Relaxed point defects in In2Te5 (C2/c)

Each is one defect in a periodic cell, named by the atoms that it adds and removes. Nearby atoms may have rearranged, and its site needn't be the most stable one. Unless it was free, the lattice is the bulk crystal's, which may come from another functional.

One interstitial P atom (In36PTe90, charge -2, atomic moments summing to 0.6 μB), loosely relaxed in r2SCAN+rVV10:
127
Lattice="8.3196 -6.4998 0.0065 8.3196 6.4998 0.0065 1.1111 -6.4998 40.7015" pbc="T T T"
Te 5.102 -2.142 1.112
Te 13.594 0.031 1.227
Te 5.271 2.185 1.211
Te 9.576 -4.241 1.546
Te 9.594 0.161 1.49
Te 9.544 4.451 1.6
In 7.748 -2.028 2.017
In 7.828 -6.377 2.238
In 7.829 2.272 2.222
Te 4.649 0.145 3.241
Te 12.976 2.386 3.246
Te 13.007 -1.984 3.319
In 9.868 -4.235 4.428
In 9.887 0.145 4.382
In 9.786 4.453 4.501
Te 8.105 -2.032 4.982
Te 8.079 -6.36 5.112
Te 8.087 2.249 5.098
Te 4.083 -2.137 5.356
Te 12.46 0.044 5.385
Te 4.139 2.161 5.363
P 7.819 -2.054 7.465
Te 14.207 -2.056 8.134
Te 6.151 0.004 8.112
Te 6.143 -4.124 8.186
Te 9.892 -4.215 8.482
Te 9.883 0.268 8.473
Te 1.654 -1.942 8.552
In 11.571 -1.961 8.953
In 11.789 2.36 9.025
In 3.521 0.249 9.098
Te 6.494 -6.362 10.229
Te 6.471 2.475 10.165
Te 6.572 -1.909 10.501
In 9.722 -4.177 11.37
In 1.411 -1.967 11.385
In 9.747 0.27 11.362
Te 11.452 -1.968 11.853
Te 3.201 -4.123 11.97
Te 3.152 0.195 12.039
Te 7.145 -4.346 12.337
Te 15.508 -2.082 12.435
Te 7.191 0.212 12.387
Te 8.962 -6.485 14.995
Te 8.96 -2.129 14.985
Te 8.952 2.235 15.017
Te 5.006 -2.011 15.247
Te 13.319 0.154 15.242
Te 13.324 -4.185 15.256
In 11.57 -6.341 15.849
In 3.255 -4.171 15.824
In 11.577 -2.011 15.82
Te 8.38 -8.433 17.079
Te 8.382 -4.112 17.063
Te 8.378 0.23 17.08
In 5.208 -6.344 18.11
In 13.531 -4.178 18.128
In 5.207 -2.014 18.118
Te 3.469 -4.184 18.741
Te 11.785 -2.015 18.73
Te 11.801 -6.348 18.769
Te 7.755 -2.139 19.14
Te 7.744 -6.455 19.16
Te 7.745 2.18 19.171
Te 9.972 -8.645 21.616
Te 9.974 -4.31 21.618
Te 9.975 0.022 21.617
Te 5.948 -4.414 22.033
Te 14.271 -2.256 22.035
Te 5.946 -0.093 22.032
In 12.528 -4.427 22.634
In 4.199 -2.257 22.642
In 12.53 -0.09 22.63
Te 9.355 -6.699 23.679
Te 9.359 -2.361 23.681
Te 9.356 1.968 23.681
In 6.148 -4.426 24.914
In 14.462 -2.261 24.918
In 6.148 -0.098 24.915
Te 4.4 -6.588 25.512
Te 12.721 -4.424 25.522
Te 4.405 -2.257 25.53
Te 8.75 -8.643 25.779
Te 8.755 -4.304 25.781
Te 8.756 0.025 25.785
Te 10.597 -6.631 28.43
Te 2.28 -4.464 28.423
Te 10.595 -2.299 28.43
Te 14.556 -6.802 28.865
Te 6.237 -4.636 28.861
Te 14.558 -2.471 28.86
In 8.019 -6.815 29.341
In 8.018 -2.481 29.343
In 16.343 -4.65 29.35
Te 11.227 -9.114 30.549
Te 11.224 -4.783 30.547
Te 11.224 -0.449 30.55
In 6.115 -8.986 31.752
In 14.437 -6.817 31.766
In 6.118 -4.653 31.764
Te 7.896 -6.807 32.232
Te 16.215 -4.638 32.241
Te 7.897 -2.473 32.235
Te 11.851 -6.635 32.654
Te 3.534 -4.464 32.652
Te 11.854 -2.301 32.656
Te 13.68 -8.612 35.29
Te 5.348 -6.438 35.267
Te 13.677 -4.3 35.285
Te 9.7 -8.727 35.527
Te 9.697 -4.4 35.538
Te 9.705 -0.06 35.547
In 7.949 -6.568 36.147
In 7.958 -10.897 36.152
In 7.964 -2.232 36.158
Te 4.75 -8.845 37.411
Te 13.075 -6.651 37.401
Te 4.759 -4.491 37.379
In 9.904 -8.736 38.414
In 9.896 -4.414 38.431
In 9.896 -0.064 38.437
Te 8.152 -10.889 39.031
Te 8.146 -6.577 39.025
Te 8.159 -2.232 39.037
Te 12.455 -8.63 39.443
Te 4.133 -6.467 39.44
Te 12.433 -4.312 39.487

One interstitial P atom (In36PTe90, atomic moments summing to 0.6 μB), loosely relaxed in r2SCAN+rVV10:
127
Lattice="8.3196 -6.4998 0.0065 8.3196 6.4998 0.0065 1.1111 -6.4998 40.7015" pbc="T T T"
Te 13.506 0.044 1.013
Te 5.26 2.354 1.132
Te 5.055 -1.957 1.341
Te 9.398 -4.009 1.621
Te 9.453 0.283 1.608
Te 9.508 4.645 1.674
In 7.691 -6.21 2.153
In 7.651 -1.824 2.21
In 7.747 2.485 2.24
Te 12.876 -2.033 3.107
Te 12.96 2.159 3.054
Te 4.421 0.33 3.587
In 9.516 -3.989 4.515
In 9.661 0.297 4.495
In 9.597 4.774 4.564
Te 7.725 -6.135 5.039
Te 7.834 -1.793 5.11
Te 7.982 2.503 5.134
Te 12.284 0.009 5.232
Te 12.179 -3.939 5.336
P 3.385 -0.87 5.639
Te 4.233 -3.136 5.811
Te 14.323 -2.146 8.2
Te 6.011 0.045 8.211
Te 6.04 -4.397 8.267
Te 9.933 -4.254 8.525
Te 9.961 0.073 8.536
Te 1.567 -2.146 8.617
In 3.353 0.035 8.907
In 11.723 -2.093 9.05
In 11.729 2.236 9.056
Te 6.628 -1.924 10.32
Te 6.597 2.368 10.276
Te 6.631 -6.359 10.381
In 9.825 -4.28 11.417
In 9.838 0.093 11.429
In 1.532 -2.086 11.493
Te 11.575 -2.105 11.934
Te 3.296 0.083 11.88
Te 11.614 2.23 11.967
Te 7.256 -4.319 12.381
Te 15.579 -2.2 12.415
Te 7.251 0.039 12.358
Te 9.014 -6.55 15.01
Te 9.014 -2.216 15.016
Te 9.012 2.102 15.016
Te 5.057 -2.124 15.24
Te 13.373 -4.285 15.251
Te 13.378 0.044 15.252
In 11.634 -6.451 15.823
In 3.313 -4.285 15.823
In 11.631 -2.113 15.841
Te 8.41 -8.523 17.094
Te 8.413 -4.194 17.095
Te 8.413 0.133 17.108
In 5.236 -6.44 18.129
In 13.557 -4.276 18.134
In 5.236 -2.108 18.125
Te 11.811 -6.443 18.716
Te 3.49 -4.276 18.714
Te 11.815 -2.111 18.73
Te 7.786 -6.548 19.151
Te 7.782 -2.219 19.157
Te 7.786 2.122 19.153
Te 10.003 -8.68 21.593
Te 10.003 -4.348 21.594
Te 10.002 -0.013 21.593
Te 5.98 -4.459 22.014
Te 14.298 -2.29 22.023
Te 5.979 -0.124 22.014
In 12.554 -4.461 22.608
In 4.235 -2.295 22.6
In 12.553 -0.127 22.61
Te 9.377 -6.716 23.651
Te 9.375 -2.382 23.65
Te 9.377 1.951 23.651
In 6.156 -4.453 24.905
In 14.474 -2.285 24.913
In 6.155 -0.12 24.904
Te 4.409 -6.613 25.485
Te 12.729 -4.447 25.491
Te 4.409 -2.281 25.482
Te 8.772 -8.671 25.736
Te 8.773 -4.338 25.735
Te 8.772 -0.004 25.735
Te 10.603 -6.583 28.384
Te 2.282 -4.416 28.38
Te 10.604 -2.25 28.387
Te 14.562 -6.737 28.806
Te 6.244 -4.57 28.799
Te 14.563 -2.402 28.806
In 8.023 -6.749 29.288
In 16.34 -4.583 29.294
In 8.022 -2.415 29.285
Te 11.227 -9.039 30.487
Te 11.22 -4.709 30.489
Te 11.219 -0.373 30.49
In 6.111 -8.906 31.692
In 14.431 -6.741 31.699
In 6.11 -4.575 31.693
Te 7.888 -6.726 32.179
Te 16.207 -4.56 32.187
Te 7.889 -2.396 32.177
Te 11.848 -6.575 32.595
Te 3.529 -4.403 32.589
Te 11.848 -2.239 32.594
Te 13.667 -8.525 35.259
Te 5.332 -6.361 35.255
Te 13.644 -4.192 35.269
Te 9.69 -8.624 35.508
Te 9.699 -4.309 35.504
Te 9.707 0.064 35.488
In 7.943 -10.791 36.089
In 7.942 -6.463 36.103
In 7.976 -2.12 36.068
Te 4.736 -8.729 37.346
Te 13.05 -6.573 37.345
Te 4.738 -4.394 37.34
In 9.862 -8.635 38.387
In 1.562 -6.456 38.363
In 9.872 -4.306 38.386
Te 8.12 -10.79 38.981
Te 8.125 -6.46 38.995
Te 8.146 -2.115 38.953
Te 12.411 -8.538 39.401
Te 4.099 -6.344 39.408
Te 12.42 -4.185 39.41

One interstitial Al atom (AlIn36Te90, charge +3), relaxed in r2SCAN+rVV10:
127
Lattice="8.3196 -6.4998 0.0065 8.3196 6.4998 0.0065 1.1111 -6.4998 40.7015" pbc="T T T"
Te 5.221 -2.378 0.996
Te 13.55 -0.209 1.003
Te 5.138 1.877 1.093
Te 9.525 -4.45 1.532
Te 9.495 -0.116 1.528
Te 9.525 4.133 1.497
In 16.164 -0.165 2.042
In 7.778 -2.283 2.096
In 7.71 2.019 2.093
Te 12.993 1.992 2.861
Te 4.556 -0.118 3.023
Te 12.857 -2.052 3.139
In 9.552 -4.478 4.404
In 9.615 -0.093 4.409
In 9.59 4.169 4.367
Te 7.85 -6.664 4.935
Te 7.881 -2.275 5.002
Te 7.836 2.04 4.99
Te 12.25 -0.216 5.233
Te 3.853 -2.618 5.327
Te 3.804 1.754 5.396
Al 3.795 -0.487 6.86
Te 6.086 0.036 7.979
Te 6.148 -3.998 8.137
Te 14.419 -1.655 8.071
Te 1.826 -1.406 8.402
Te 9.999 0.648 8.479
Te 10.442 -3.845 8.705
In 3.5 -3.716 8.887
In 11.843 -1.377 9.054
In 4.592 1.594 9.728
Te 6.931 3.219 10.206
Te 6.83 -5.737 10.253
Te 6.817 -1.698 10.471
In 1.916 -1.333 11.29
In 9.929 0.729 11.426
In 10.086 -3.595 11.566
Te 3.462 -3.665 11.791
Te 11.801 -1.38 11.952
Te 11.866 -5.757 12.222
Te 7.459 -3.91 12.381
Te 7.384 0.352 12.372
Te 16.082 -1.524 12.565
Te 8.989 -6.41 14.944
Te 9.047 -2.064 15.04
Te 9.054 2.221 15.005
Te 5.075 -2.016 15.299
Te 13.397 0.144 15.336
Te 13.38 -4.178 15.353
In 11.63 -6.373 15.871
In 3.338 -4.185 15.899
In 11.649 -2.01 15.949
Te 8.435 0.278 17.073
Te 8.37 -8.464 17.187
Te 8.372 -4.02 17.152
In 5.224 -6.337 18.228
In 13.508 -4.186 18.246
In 5.208 -2.007 18.206
Te 11.746 -6.358 18.748
Te 3.465 -4.178 18.768
Te 11.791 -2.001 18.814
Te 7.81 -6.433 19.172
Te 7.787 -2.108 19.189
Te 7.802 2.265 19.152
Te 10.017 -4.338 21.646
Te 10.012 0.01 21.649
Te 10.015 -8.664 21.654
Te 5.991 -4.451 22.049
Te 5.99 -0.106 22.017
Te 14.312 -2.262 22.057
In 4.253 -2.282 22.643
In 12.573 -4.434 22.65
In 12.558 -0.11 22.672
Te 9.383 -6.676 23.724
Te 9.38 -2.347 23.714
Te 9.382 1.996 23.717
In 6.201 -0.114 24.931
In 6.188 -4.45 24.952
In 14.51 -2.276 24.962
Te 4.439 -6.609 25.531
Te 12.77 -4.448 25.515
Te 4.449 -2.269 25.508
Te 8.805 -8.672 25.793
Te 8.805 -4.342 25.784
Te 8.809 -0.016 25.782
Te 2.267 -4.472 28.443
Te 10.586 -6.636 28.451
Te 10.585 -2.308 28.45
Te 14.545 -6.714 28.838
Te 6.228 -4.548 28.833
Te 14.547 -2.384 28.841
In 7.995 -6.723 29.339
In 16.316 -4.557 29.348
In 7.995 -2.387 29.344
Te 11.171 -8.982 30.536
Te 11.174 -4.646 30.536
Te 11.176 -0.317 30.537
In 6.035 -8.894 31.714
In 14.348 -6.724 31.716
In 6.034 -4.557 31.712
Te 7.798 -6.72 32.241
Te 16.119 -4.557 32.25
Te 7.796 -2.384 32.244
Te 11.763 -6.651 32.633
Te 3.446 -4.486 32.62
Te 11.767 -2.316 32.632
Te 13.419 -8.886 35.266
Te 5.113 -6.709 35.257
Te 13.422 -4.544 35.265
Te 9.503 -9.004 35.534
Te 9.498 -4.639 35.549
Te 9.492 -0.329 35.546
In 7.749 -6.831 36.038
In 16.048 -4.665 36.058
In 7.72 -2.493 36.07
Te 12.862 -6.9 37.332
Te 4.549 -4.738 37.326
Te 12.87 -2.556 37.322
In 9.694 -8.99 38.39
In 9.684 -4.672 38.406
In 9.689 -0.342 38.397
Te 7.942 -11.166 39.004
Te 7.933 -6.839 38.975
Te 7.93 -2.499 39.025
Te 12.241 -8.873 39.42
Te 3.913 -6.704 39.418
Te 12.241 -4.535 39.407

One interstitial Al atom (AlIn36Te90, charge +1), relaxed in r2SCAN+rVV10:
127
Lattice="8.3196 -6.4998 0.0065 8.3196 6.4998 0.0065 1.1111 -6.4998 40.7015" pbc="T T T"
Te 5.12 -2.26 1.039
Te 13.41 -0.085 1.085
Te 5.038 2.053 1.133
Te 9.403 -4.317 1.518
Te 9.382 0.034 1.53
Te 9.377 4.347 1.515
In 7.654 -2.148 2.093
In 15.966 0.029 2.104
In 7.613 2.194 2.079
Te 12.779 -2.04 3.109
Te 12.788 2.321 3.095
Te 4.415 0.073 3.195
In 9.582 -4.333 4.394
In 9.492 0.028 4.413
In 9.531 4.344 4.39
Te 7.811 -6.481 4.988
Te 7.818 -2.188 4.993
Te 7.752 2.197 4.972
Te 12.141 -0.006 5.165
Te 3.802 -2.32 5.258
Te 3.856 2.015 5.263
Te 13.493 -1.819 7.504
Te 5.788 -0.322 7.82
Te 5.797 -4.601 8.237
Te 9.588 0.567 8.185
Te 9.755 -4.093 8.643
Te 1.574 -1.743 8.619
In 11.173 -1.647 9
In 11.534 2.47 9.001
In 3.417 0.431 9.081
Al 7.293 1.082 9.48
Te 14.446 -3.141 9.813
Te 6.458 -2.401 9.861
Te 6.716 -6.528 11.031
In 9.824 -3.983 11.538
In 1.546 -1.81 11.507
Te 3.372 -3.98 11.859
Te 11.503 -1.707 11.888
Te 7.163 0.191 11.93
Te 3.322 0.376 11.983
Te 7.223 -4.165 12.455
In 9.819 0.531 12.539
Te 15.859 -1.945 12.956
Te 9.267 2.003 15.005
Te 9.23 -2.172 15.113
Te 9.244 -6.268 15.184
Te 5.225 -1.984 15.349
Te 13.619 -4.174 15.363
Te 13.579 0.159 15.35
In 3.522 -4.173 15.918
In 11.859 -2.024 15.943
In 11.86 -6.287 16.018
Te 8.6 -8.314 17.235
Te 8.665 -4.108 17.184
Te 8.566 0.066 17.328
In 5.376 -6.331 18.241
In 5.393 -2.013 18.244
In 13.775 -4.161 18.258
Te 3.624 -4.173 18.797
Te 11.987 -2.025 18.82
Te 12.028 -6.318 18.885
Te 8.022 2.215 19.222
Te 7.956 -6.465 19.255
Te 7.923 -2.049 19.322
Te 10.155 -8.654 21.659
Te 10.146 -4.303 21.66
Te 10.151 0.022 21.662
Te 6.119 -4.442 22.062
Te 14.437 -2.287 22.099
Te 6.124 -0.08 22.116
In 12.676 -4.444 22.714
In 4.386 -2.261 22.667
In 12.696 -0.121 22.679
Te 9.498 -6.697 23.723
Te 9.494 -2.347 23.729
Te 9.495 1.974 23.731
In 6.302 -4.446 24.978
In 14.611 -2.281 25.003
In 6.283 -0.102 25.014
Te 4.545 -6.6 25.541
Te 4.542 -2.283 25.537
Te 12.849 -4.43 25.583
Te 8.917 -8.658 25.8
Te 8.919 -4.327 25.795
Te 8.915 0.009 25.808
Te 10.624 -6.619 28.415
Te 2.303 -4.452 28.41
Te 10.623 -2.285 28.415
Te 14.581 -6.743 28.828
Te 6.265 -4.575 28.818
Te 14.583 -2.407 28.827
In 8.041 -6.752 29.318
In 16.358 -4.586 29.323
In 8.04 -2.419 29.318
Te 11.238 -9.054 30.521
Te 11.241 -4.719 30.52
Te 11.239 -0.386 30.521
In 6.115 -8.922 31.717
In 14.433 -6.756 31.726
In 6.113 -4.589 31.714
Te 7.89 -6.745 32.203
Te 16.21 -4.579 32.208
Te 7.889 -2.413 32.203
Te 11.845 -6.627 32.614
Te 3.527 -4.463 32.608
Te 11.847 -2.296 32.613
Te 13.586 -8.719 35.233
Te 5.266 -6.553 35.226
Te 13.589 -4.386 35.231
Te 9.632 -8.824 35.474
Te 9.632 -4.493 35.471
Te 9.632 -0.163 35.464
In 7.889 -10.998 36.046
In 7.884 -2.332 36.049
In 7.883 -6.663 36.052
Te 12.982 -6.743 37.309
Te 4.663 -4.578 37.302
Te 12.983 -2.412 37.308
In 9.806 -8.835 38.35
In 9.805 -4.501 38.346
In 9.81 -0.174 38.339
Te 8.065 -11.006 38.935
Te 8.06 -6.664 38.942
Te 8.059 -2.333 38.939
Te 12.355 -8.72 39.368
Te 4.035 -6.558 39.358
Te 12.351 -4.387 39.368

One interstitial Al atom (AlIn36Te90, charge -1), loosely relaxed in r2SCAN+rVV10:
127
Lattice="8.3196 -6.4998 0.0065 8.3196 6.4998 0.0065 1.1111 -6.4998 40.7015" pbc="T T T"
Te 13.701 -0.002 0.998
Te 5.275 -2.069 1.143
Te 4.786 1.949 1.211
Te 9.488 0.37 1.489
Te 9.4 -3.967 1.615
Te 1.701 -1.552 1.739
In 7.538 2.832 1.848
In 7.852 -6.267 2.202
In 7.775 -1.715 2.164
Al 3.96 -0.162 2.421
Te 12.801 -2.043 3.035
Te 12.977 2.075 3.115
In 9.58 0.351 4.33
In 9.471 -3.974 4.511
In 9.626 4.39 4.562
Te 12.279 0.023 5.04
Te 7.763 2.359 5.021
Te 7.965 -6.322 5.1
Te 7.784 -1.789 5.058
Te 4.166 0.061 5.074
Te 12.017 -3.577 5.486
Te 3.832 -2.82 5.532
Te 6.014 -4.372 8.227
Te 14.34 -2.15 8.233
Te 6.022 -0.02 8.253
Te 9.955 0.01 8.483
Te 9.936 -4.329 8.577
Te 1.601 -2.13 8.569
In 11.716 -2.161 9.028
In 11.702 2.197 8.998
In 3.404 0.014 9.065
Te 6.582 -6.409 10.307
Te 6.595 -2.076 10.334
Te 6.597 2.267 10.321
In 1.452 -2.14 11.445
In 9.78 0.028 11.371
In 9.769 -4.316 11.454
Te 11.533 -2.138 11.94
Te 11.541 2.183 11.922
Te 3.227 0.018 11.973
Te 7.206 -4.355 12.423
Te 15.526 -2.185 12.422
Te 7.222 -0.007 12.375
Te 8.998 -6.521 15.03
Te 9.004 -2.186 15.029
Te 9.004 2.141 15.024
Te 13.37 -4.273 15.261
Te 5.05 -2.101 15.253
Te 13.374 0.061 15.259
In 11.62 -6.432 15.839
In 3.306 -4.267 15.826
In 11.626 -2.098 15.837
Te 8.425 -8.53 17.11
Te 8.423 -4.191 17.113
Te 8.423 0.139 17.11
In 5.242 -6.425 18.13
In 13.562 -4.26 18.139
In 5.241 -2.093 18.132
Te 11.821 -6.428 18.734
Te 3.499 -4.26 18.722
Te 11.821 -2.093 18.732
Te 7.783 -6.522 19.168
Te 7.779 -2.186 19.175
Te 7.781 2.145 19.173
Te 10.036 -8.649 21.573
Te 10.037 -4.316 21.575
Te 10.037 0.017 21.575
Te 6.004 -4.422 22.011
Te 14.324 -2.256 22.017
Te 6.006 -0.089 22.015
In 12.582 -4.426 22.61
In 4.261 -2.258 22.603
In 12.582 -0.092 22.609
Te 9.39 -6.681 23.633
Te 9.387 -2.347 23.632
Te 9.388 1.987 23.633
In 6.191 -4.416 24.902
In 14.509 -2.249 24.908
In 6.19 -0.083 24.905
Te 4.443 -6.578 25.483
Te 12.762 -4.411 25.491
Te 4.443 -2.246 25.484
Te 8.808 -8.645 25.725
Te 8.809 -4.313 25.725
Te 8.81 0.021 25.725
Te 10.637 -6.562 28.353
Te 2.32 -4.397 28.353
Te 10.635 -2.231 28.357
Te 6.281 -8.859 28.779
Te 14.602 -6.692 28.79
Te 6.281 -4.527 28.781
In 8.061 -6.703 29.27
In 16.381 -4.535 29.279
In 8.058 -2.371 29.276
Te 11.257 -8.998 30.471
Te 11.261 -4.667 30.468
Te 11.26 -0.337 30.47
In 6.141 -8.87 31.681
In 14.461 -6.701 31.693
In 6.141 -4.541 31.684
Te 7.922 -6.694 32.154
Te 16.241 -4.524 32.162
Te 7.916 -2.361 32.161
Te 11.87 -6.566 32.568
Te 3.552 -4.398 32.561
Te 11.872 -2.237 32.568
Te 13.684 -8.58 35.205
Te 5.372 -6.427 35.175
Te 13.701 -4.277 35.191
Te 9.694 -0.037 35.446
Te 9.723 -8.686 35.459
Te 9.723 -4.365 35.47
In 7.979 -10.855 36.061
In 7.969 -6.532 36.066
In 7.966 -2.217 36.082
Te 4.739 -8.798 37.289
Te 13.076 -6.627 37.307
Te 4.752 -4.455 37.281
In 9.869 -0.06 38.331
In 9.919 -8.692 38.351
In 9.916 -4.396 38.363
Te 8.169 -10.852 38.933
Te 8.154 -6.535 38.937
Te 8.158 -2.238 38.965
Te 4.114 -6.453 39.298
Te 12.475 -8.613 39.357
Te 12.467 -4.249 39.367

One interstitial Al atom (AlIn36Te90, atomic moments summing to 0.5 μB), loosely relaxed in r2SCAN+rVV10:
127
Lattice="8.3196 -6.4998 0.0065 8.3196 6.4998 0.0065 1.1111 -6.4998 40.7015" pbc="T T T"
Te 13.716 0.02 0.979
Te 5.255 -2.101 1.103
Te 4.896 1.961 1.168
Te 9.437 -3.965 1.64
Te 9.48 0.364 1.564
Te 9.882 4.845 1.747
In 7.537 2.519 2.118
In 7.839 -6.229 2.222
In 7.741 -1.758 2.198
Al 3.945 -0.19 2.339
Te 12.837 -1.984 3.028
Te 12.957 2.086 3.112
In 9.599 0.288 4.436
In 9.501 -3.984 4.543
In 9.626 4.438 4.601
Te 4.178 0.052 4.981
Te 7.95 -6.304 5.121
Te 7.772 -1.826 5.085
Te 12.319 0.025 5.056
Te 7.775 2.343 5.077
Te 12.057 -3.596 5.47
Te 3.816 -2.831 5.53
Te 6.012 -4.367 8.208
Te 14.335 -2.135 8.218
Te 6.009 -0.009 8.226
Te 9.97 0.02 8.477
Te 9.941 -4.317 8.568
Te 1.614 -2.126 8.563
In 11.724 -2.153 9.045
In 11.716 2.204 9.027
In 3.407 0.028 9.072
Te 6.593 -6.4 10.302
Te 6.596 -2.075 10.319
Te 6.597 2.279 10.309
In 9.778 0.036 11.378
In 9.772 -4.307 11.454
In 1.453 -2.132 11.451
Te 11.534 -2.128 11.935
Te 11.54 2.189 11.922
Te 3.228 0.027 11.959
Te 7.21 0.005 12.346
Te 7.199 -4.336 12.398
Te 15.517 -2.173 12.4
Te 9.003 -6.525 15.019
Te 9.007 -2.191 15.017
Te 9.006 2.136 15.015
Te 13.362 -4.275 15.261
Te 5.045 -2.107 15.253
Te 13.367 0.06 15.26
In 3.301 -4.27 15.844
In 11.618 -6.436 15.855
In 11.621 -2.099 15.854
Te 8.423 -8.541 17.107
Te 8.424 -4.202 17.108
Te 8.423 0.126 17.105
In 5.247 -6.43 18.136
In 13.565 -4.264 18.143
In 5.245 -2.098 18.136
Te 11.825 -6.431 18.741
Te 3.504 -4.266 18.732
Te 11.826 -2.098 18.741
Te 7.797 -6.522 19.156
Te 7.794 -2.188 19.161
Te 7.795 2.144 19.159
Te 10.036 -8.65 21.589
Te 10.036 -4.315 21.588
Te 10.036 0.018 21.587
Te 6.008 -4.416 22.013
Te 14.328 -2.25 22.019
Te 6.008 -0.082 22.014
In 12.585 -4.418 22.612
In 4.265 -2.252 22.607
In 12.585 -0.086 22.611
Te 9.396 -6.671 23.64
Te 9.398 -2.337 23.64
Te 9.394 1.995 23.64
In 6.198 -4.411 24.9
In 14.518 -2.244 24.905
In 6.197 -0.077 24.901
Te 4.452 -6.573 25.483
Te 12.771 -4.405 25.491
Te 4.452 -2.24 25.486
Te 8.814 -8.642 25.731
Te 8.815 -4.309 25.731
Te 8.814 0.024 25.732
Te 10.64 -6.555 28.36
Te 2.322 -4.389 28.355
Te 10.64 -2.224 28.365
Te 6.279 -8.85 28.774
Te 14.599 -6.683 28.781
Te 6.279 -4.516 28.774
In 8.056 -6.693 29.262
In 16.378 -4.526 29.268
In 8.056 -2.361 29.267
Te 11.249 -8.983 30.465
Te 11.257 -4.651 30.463
Te 11.252 -0.318 30.466
In 6.132 -8.862 31.666
In 14.451 -6.694 31.673
In 6.133 -4.528 31.666
Te 7.91 -6.684 32.151
Te 16.23 -4.517 32.156
Te 7.908 -2.35 32.156
Te 11.866 -6.557 32.566
Te 3.548 -4.385 32.56
Te 11.867 -2.222 32.566
Te 13.671 -8.59 35.219
Te 5.353 -6.421 35.185
Te 13.685 -4.268 35.194
Te 9.722 -8.689 35.437
Te 9.723 -4.363 35.447
Te 9.697 -0.044 35.457
In 7.978 -10.858 36.029
In 7.97 -6.532 36.027
In 7.964 -2.221 36.059
Te 4.743 -8.803 37.264
Te 13.081 -6.625 37.307
Te 4.749 -4.459 37.267
In 9.909 -8.693 38.318
In 9.913 -4.393 38.328
In 9.856 -0.05 38.335
Te 8.157 -10.845 38.919
Te 8.153 -6.534 38.913
Te 8.159 -2.237 38.959
Te 4.1 -6.448 39.305
Te 12.447 -8.587 39.362
Te 12.454 -4.245 39.359

One interstitial Al atom (AlIn36Te90, charge +2, atomic moments summing to 0.6 μB), relaxed in r2SCAN+rVV10:
127
Lattice="8.3196 -6.4998 0.0065 8.3196 6.4998 0.0065 1.1111 -6.4998 40.7015" pbc="T T T"
Te 5.181 -2.359 1.049
Te 13.531 -0.13 0.976
Te 5.114 1.875 1.138
Te 9.489 -4.507 1.534
Te 9.469 -0.166 1.532
Te 9.506 4.114 1.511
In 7.747 -2.338 2.102
In 16.086 -0.211 2.051
In 7.7 1.99 2.096
Te 12.962 1.804 2.909
Te 4.582 -0.208 2.996
Te 12.792 -2.31 3.326
In 9.611 -4.515 4.398
In 9.62 -0.132 4.408
In 9.599 4.147 4.38
Te 7.867 -6.683 4.946
Te 7.91 -2.327 5.006
Te 7.845 2.009 4.99
Te 12.261 -0.249 5.222
Te 3.861 -2.618 5.352
Te 3.803 1.747 5.505
Al 3.722 -0.516 6.887
Te 6.048 -0.015 8.02
Te 14.404 -1.691 8.103
Te 6.129 -4.033 8.163
Te 1.784 -1.477 8.47
Te 9.983 0.583 8.493
Te 10.399 -3.914 8.74
In 3.473 -3.765 8.896
In 11.816 -1.451 9.065
In 4.536 1.516 9.771
Te 6.904 3.148 10.23
Te 6.796 -5.782 10.282
Te 6.781 -1.743 10.463
In 1.879 -1.419 11.333
In 9.914 0.664 11.422
In 10.049 -3.653 11.587
Te 3.445 -3.735 11.821
Te 11.778 -1.445 11.974
Te 11.817 -5.825 12.27
Te 7.427 -3.958 12.413
Te 7.367 0.313 12.374
Te 16.007 -1.613 12.543
Te 8.995 -6.419 14.977
Te 9.06 2.238 15.022
Te 9.056 -2.047 15.053
Te 5.081 -1.96 15.308
Te 13.408 0.197 15.332
Te 13.393 -4.136 15.36
In 11.63 -6.317 15.893
In 3.347 -4.131 15.899
In 11.664 -1.959 15.94
Te 8.44 0.317 17.1
Te 8.387 -8.418 17.18
Te 8.4 -3.982 17.161
In 5.241 -6.289 18.221
In 13.529 -4.134 18.249
In 5.225 -1.957 18.21
Te 11.769 -6.308 18.771
Te 3.482 -4.134 18.773
Te 11.804 -1.955 18.811
Te 7.816 -6.418 19.183
Te 7.795 -2.082 19.206
Te 7.808 2.279 19.175
Te 10.013 -8.647 21.649
Te 10.014 -4.317 21.644
Te 10.01 0.027 21.645
Te 5.987 -0.093 22.036
Te 5.986 -4.437 22.053
Te 14.308 -2.254 22.067
In 4.247 -2.27 22.644
In 12.565 -4.425 22.655
In 12.555 -0.099 22.668
Te 9.375 -6.672 23.715
Te 9.366 -2.34 23.709
Te 9.368 2 23.71
In 6.177 -0.1 24.945
In 6.169 -4.435 24.956
In 14.489 -2.266 24.969
Te 4.42 -6.595 25.531
Te 12.742 -4.434 25.523
Te 4.425 -2.258 25.513
Te 8.788 -8.656 25.786
Te 8.788 -4.324 25.779
Te 8.79 0.005 25.779
Te 10.554 -6.635 28.428
Te 2.235 -4.469 28.419
Te 10.552 -2.305 28.425
Te 14.512 -6.724 28.82
Te 6.194 -4.557 28.814
Te 14.513 -2.392 28.822
In 7.965 -6.733 29.318
In 16.286 -4.566 29.322
In 7.965 -2.398 29.321
Te 11.147 -9.008 30.517
Te 11.155 -4.673 30.516
Te 11.153 -0.342 30.515
In 6.016 -8.901 31.702
In 14.333 -6.733 31.705
In 6.016 -4.567 31.699
Te 7.787 -6.727 32.209
Te 16.108 -4.562 32.213
Te 7.785 -2.392 32.212
Te 11.746 -6.648 32.608
Te 3.429 -4.483 32.599
Te 11.747 -2.314 32.607
Te 5.186 -6.671 35.239
Te 13.509 -4.499 35.24
Te 5.175 -2.341 35.241
Te 9.573 -8.908 35.444
Te 9.552 -4.563 35.505
Te 9.551 -0.267 35.501
In 7.821 -11.077 36.024
In 7.816 -6.759 36.033
In 7.784 -2.422 36.075
Te 12.932 -6.831 37.312
Te 4.613 -4.681 37.312
Te 12.928 -2.503 37.303
In 9.788 -8.917 38.307
In 9.743 -4.604 38.367
In 9.741 -0.255 38.363
Te 8.024 -11.054 38.929
Te 8.018 -6.777 38.937
Te 8.001 -2.422 39
Te 12.313 -8.838 39.38
Te 3.973 -6.678 39.374
Te 12.299 -4.505 39.371
